Relaxed structures: I41/a SrWO4(101) on P63/mmc LiO(0001)

2 cells of SrWO4(101) on 8 of LiO(0001), with [010] along [01-10]; the film is strained by −0.7% and −4.7% in the plane and +2.7% along its normal. The learned potential PET-MAD placed the film on the substrate, for up to three pairs of terminations. DFT then relaxed up to 6 Å on each side of the interface, with the rest of the substrate held and the rest of the film rigid, and the same atoms of each slab alone.

The interface (80 Li, 144 O, 16 Sr and 16 W atoms), relaxed in r2SCAN+rVV10:
256
Lattice="-4.6507 -2.6851 0 6.2009 -10.7403 0 0 0 51.84" pbc="T T F"
Li 4.62 -8.076 6.787
Li 3.07 -5.391 6.787
Li 1.52 -2.706 6.787
Li -0.031 -0.021 6.787
O 1.509 -11.664 7.362
O -0.042 -8.979 7.362
O -1.592 -6.294 7.362
O -3.142 -3.609 7.362
O 3.168 -8.915 7.518
O 1.618 -6.23 7.518
O 0.068 -3.545 7.518
O -1.482 -0.86 7.518
Li 3.195 -12.474 8.048
Li 1.645 -9.789 8.048
Li 0.094 -7.104 8.048
Li -1.456 -4.419 8.048
Li 4.568 -9.895 8.269
Li 3.018 -7.21 8.269
Li 1.468 -4.525 8.269
Li -0.083 -1.84 8.269
O 1.525 -11.649 8.888
O -0.026 -8.964 8.888
O -1.576 -6.279 8.888
O -3.126 -3.594 8.888
O 3.118 -8.941 9.043
O 1.567 -6.256 9.043
O 0.017 -3.571 9.043
O -1.533 -0.886 9.043
Li 0.009 -10.736 10.061
Li 3.087 -10.747 10.077
Li -1.541 -8.051 10.061
Li 1.537 -8.062 10.077
Li -3.091 -5.366 10.061
Li -0.013 -5.377 10.077
Li -4.641 -2.681 10.061
Li -1.563 -2.692 10.077
O 1.55 -9.845 11.182
O 4.651 -9.845 11.182
O 0 -7.16 11.182
O 3.1 -7.16 11.182
O -1.55 -4.475 11.182
O 1.55 -4.475 11.182
O -3.1 -1.79 11.182
O 0 -1.79 11.182
Li 1.55 -11.635 11.951
Li 0 -8.95 11.951
Li 3.101 -8.95 11.951
Li -1.55 -6.265 11.951
Li 1.55 -6.265 11.951
Li -3.1 -3.58 11.951
Li 0 -3.58 11.951
Li -1.55 -0.895 11.951
O 1.55 -9.845 12.721
O 4.651 -9.845 12.721
O 0 -7.16 12.721
O 3.1 -7.16 12.721
O -1.55 -4.475 12.721
O 1.55 -4.475 12.721
O -3.1 -1.79 12.721
O 0 -1.79 12.721
Li 3.101 -10.74 13.842
Li 1.55 -8.055 13.842
Li 4.651 -8.055 13.842
Li 0 -5.37 13.842
Li 3.101 -5.37 13.842
Li -1.55 -2.685 13.842
Li 1.55 -2.685 13.842
Li 0 0 13.842
O 1.55 -11.635 14.963
O 0 -8.95 14.963
O 3.101 -8.95 14.963
O -1.55 -6.265 14.963
O 1.55 -6.265 14.963
O -3.1 -3.58 14.963
O 0 -3.58 14.963
O -1.55 -0.895 14.963
Li 1.55 -9.845 15.733
Li 4.651 -9.845 15.733
Li 0 -7.16 15.733
Li 3.1 -7.16 15.733
Li -1.55 -4.475 15.733
Li 1.55 -4.475 15.733
Li -3.1 -1.79 15.733
Li 0 -1.79 15.733
O 1.55 -11.635 16.502
O 0 -8.95 16.502
O 3.101 -8.95 16.502
O -1.55 -6.265 16.502
O 1.55 -6.265 16.502
O -3.1 -3.58 16.502
O 0 -3.58 16.502
O -1.55 -0.895 16.502
Li 3.101 -10.74 17.623
Li 1.55 -8.055 17.623
Li 4.651 -8.055 17.623
Li 0 -5.37 17.623
Li 3.101 -5.37 17.623
Li -1.55 -2.685 17.623
Li 1.55 -2.685 17.623
Li 0 0 17.623
O 1.55 -9.845 18.744
O 4.651 -9.845 18.744
O 0 -7.16 18.744
O 3.1 -7.16 18.744
O -1.55 -4.475 18.744
O 1.55 -4.475 18.744
O -3.1 -1.79 18.744
O 0 -1.79 18.744
Li 1.55 -11.635 19.514
Li 0 -8.95 19.514
Li 3.101 -8.95 19.514
Li -1.55 -6.265 19.514
Li 1.55 -6.265 19.514
Li -3.1 -3.58 19.514
Li 0 -3.58 19.514
Li -1.55 -0.895 19.514
O 3.096 -12.529 20.267
O 1.554 -9.844 20.276
O 4.652 -9.845 20.274
O -0.003 -7.164 20.271
O 3.1 -7.16 20.278
O -1.545 -4.472 20.274
O 1.547 -4.477 20.276
O -0.002 -1.79 20.273
Li 6.189 -10.742 21.329
Li 0.002 -10.707 21.436
Li 3.106 -10.733 21.39
Li 1.528 -8.022 21.442
Li -3.067 -5.394 21.418
Li 0.028 -5.437 21.411
Li 3.082 -5.365 21.41
Li -1.563 -2.659 21.367
O -3.047 -3.591 22.406
O -1.563 -0.908 22.432
O 1.558 -11.607 22.499
O 0.025 -8.958 22.547
O -1.55 -6.25 22.486
O 1.497 -6.273 22.506
O 3.123 -8.935 22.669
O 0.041 -3.526 22.767
Li 3.031 -12.56 23.206
Li -1.49 -4.523 23.205
Li 4.722 -9.885 23.308
Li 1.568 -9.837 23.294
Li 0.08 -1.666 23.278
Li -0.073 -7.205 23.361
Li 3.106 -7.065 23.397
Li 1.639 -4.487 23.423
O -2.98 -3.568 23.916
O -1.572 -0.928 23.947
O 1.598 -11.622 24.019
O 1.499 -6.298 24.023
O -1.501 -6.2 24.015
O 0.083 -8.974 24.074
O 3.078 -9.021 24.188
O 0.063 -3.566 24.299
Li -1.531 -2.635 24.658
Li 3.188 -10.981 25.101
Li 1.547 -7.873 25.221
Li 0.213 -5.442 25.251
Sr 4.688 -8.197 25.804
Sr -2.904 -5.058 25.967
O 2.772 -6.661 26.289
O -2.22 -2.613 26.333
O -0.965 -6.433 26.55
O 4.49 -10.6 26.612
O 0.671 -8.622 27
O 1.086 -4.574 26.999
O 2.039 -11.431 27.115
W -1.021 -8.101 27.219
W -1.662 -1.4 27.498
O 0.065 -1.785 27.72
O 4.29 -8.22 28.365
O -1.425 -4.239 28.39
W 0.275 -4.681 28.6
W 1.28 -11.445 28.739
O 3.091 -5.582 28.926
O -2.566 -1.555 29.067
O 0.316 -6.323 29.294
O 5.672 -10.383 29.459
O 1.989 -10.221 29.836
Sr 2.231 -7.795 29.835
O 1.106 -3.608 29.759
Sr -3.298 -3.834 29.947
Sr -1.453 -6.964 31.127
Sr 3.974 -10.972 31.222
O 4.212 -8.512 31.277
O -1.217 -4.504 31.294
O 0.382 -8.506 31.694
O -0.394 -1.793 31.694
O 2.282 -6.491 32.081
O -3.143 -2.464 32.081
W 0.358 -10.119 32.453
W -0.417 -3.406 32.453
O 2.058 -10.552 32.742
O 1.282 -3.839 32.742
O 5.175 -10.127 33.377
O -0.251 -6.099 33.377
W 1.448 -6.536 33.667
W -3.978 -2.509 33.667
O 4.173 -7.479 34.039
O -1.253 -3.451 34.039
O 1.423 -8.149 34.427
O 0.647 -1.436 34.427
O 2.99 -12.154 34.849
O 2.215 -5.442 34.849
Sr 3.251 -9.697 34.965
Sr -2.175 -5.669 34.965
Sr -0.376 -8.811 36.209
Sr -1.151 -2.098 36.209
O 5.316 -10.38 36.319
O -0.109 -6.352 36.319
O 1.451 -10.358 36.747
O 0.676 -3.645 36.747
O 3.352 -8.344 37.134
O -2.074 -4.316 37.134
W 1.427 -11.971 37.506
W 0.652 -5.258 37.506
O 3.127 -12.404 37.795
O 2.352 -5.691 37.795
O 0.818 -7.951 38.43
O 0.043 -1.238 38.43
W 2.517 -8.388 38.719
W -2.909 -4.361 38.719
O 5.242 -9.331 39.092
O -0.183 -5.303 39.092
O 2.492 -10.001 39.48
O 1.717 -3.288 39.48
O 3.285 -7.294 39.901
O -2.141 -3.266 39.901
Sr 4.321 -11.549 40.018
Sr -1.105 -7.522 40.018
Sr 0.703 -10.692 41.252
Sr -0.073 -3.979 41.252
O 0.91 -8.22 41.388
O 0.135 -1.507 41.388
O 2.567 -12.207 41.803
O 1.792 -5.494 41.803
O 4.521 -10.181 42.29
O -0.904 -6.153 42.29
W 1.7 -7.115 42.547
W -3.726 -3.088 42.547
O 3.411 -7.577 42.808
O -2.014 -3.549 42.808
O 1.843 -9.97 43.491
O 1.068 -3.257 43.491
W 3.578 -10.287 43.829
W -1.848 -6.259 43.829
O 0.907 -7.248 44.126
O 0.132 -0.535 44.126
O 3.604 -11.889 44.573
O 2.829 -5.177 44.573
Sr -0.084 -9.455 44.812
Sr -0.859 -2.742 44.812
O 4.08 -9.145 45.088
O -1.346 -5.117 45.088

The strained slab of I41/a SrWO4(101) alone (64 O, 16 Sr and 16 W atoms), relaxed in r2SCAN+rVV10:
96
Lattice="-4.6507 -2.6851 0 6.2009 -10.7403 0 0 0 33.6" pbc="T T F"
O 3.448 -6.669 7.312
O -1.977 -2.641 7.312
Sr 2.972 -9.049 7.574
Sr -2.453 -5.021 7.574
O 4.707 -10.642 7.832
O -0.718 -6.615 7.83
O 1.976 -11.253 8.262
O 1.201 -4.54 8.261
W -0.689 -8.219 8.574
W -1.463 -1.506 8.575
O 1.045 -8.542 8.905
O 0.271 -1.828 8.904
O 4.119 -8.234 9.585
O -1.306 -4.207 9.585
W 1.181 -11.384 9.84
W 0.407 -4.672 9.84
O 3.012 -5.638 10.106
O -2.413 -1.61 10.107
O 5.746 -10.327 10.576
O 0.32 -6.3 10.575
O 1.969 -10.281 11.004
O 1.194 -3.568 11.004
Sr 2.185 -7.809 11.155
Sr -3.241 -3.782 11.155
Sr 3.996 -10.98 12.353
Sr -1.429 -6.952 12.353
O 4.236 -8.516 12.51
O -1.19 -4.488 12.51
O 0.407 -8.495 12.913
O -0.368 -1.782 12.913
O 2.308 -6.481 13.3
O -3.118 -2.453 13.3
W 0.383 -10.108 13.672
W -0.392 -3.396 13.672
O 2.083 -10.541 13.961
O 1.308 -3.828 13.961
O 5.2 -10.116 14.596
O -0.226 -6.088 14.596
W 1.473 -6.526 14.885
W -3.953 -2.498 14.885
O 4.198 -7.468 15.258
O -1.228 -3.44 15.258
O 1.448 -8.138 15.646
O 0.673 -1.426 15.646
O 3.016 -12.144 16.067
O 2.24 -5.431 16.067
Sr 3.276 -9.686 16.184
Sr -2.15 -5.659 16.184
Sr -0.351 -8.8 17.428
Sr -1.126 -2.087 17.428
O 5.341 -10.369 17.538
O -0.084 -6.342 17.538
O 1.476 -10.347 17.966
O 0.701 -3.634 17.966
O 3.377 -8.333 18.352
O -2.049 -4.305 18.352
W 1.452 -11.96 18.724
W 0.677 -5.248 18.724
O 3.152 -12.393 19.014
O 2.377 -5.681 19.014
O 0.843 -7.94 19.649
O 0.068 -1.228 19.649
W 2.542 -8.378 19.938
W -2.883 -4.35 19.938
O 5.268 -9.32 20.31
O -0.158 -5.293 20.31
O 2.517 -9.99 20.698
O 1.742 -3.278 20.698
O 3.31 -7.283 21.12
O -2.116 -3.256 21.12
Sr 4.346 -11.538 21.237
Sr -1.08 -7.511 21.237
Sr 0.728 -10.681 22.471
Sr -0.048 -3.968 22.471
O 0.935 -8.209 22.607
O 0.16 -1.496 22.607
O 2.592 -12.196 23.022
O 1.817 -5.484 23.022
O 4.546 -10.17 23.508
O -0.879 -6.143 23.508
W 1.725 -7.104 23.766
W -3.7 -3.077 23.766
O 3.437 -7.566 24.027
O -1.989 -3.538 24.027
O 1.868 -9.959 24.709
O 1.093 -3.247 24.709
W 3.603 -10.276 25.047
W -1.823 -6.249 25.047
O 0.932 -7.237 25.345
O 0.157 -0.524 25.345
O 3.629 -11.879 25.791
O 2.854 -5.166 25.791
Sr -0.059 -9.444 26.03
Sr -0.834 -2.731 26.03
O 4.105 -9.134 26.307
O -1.321 -5.106 26.307
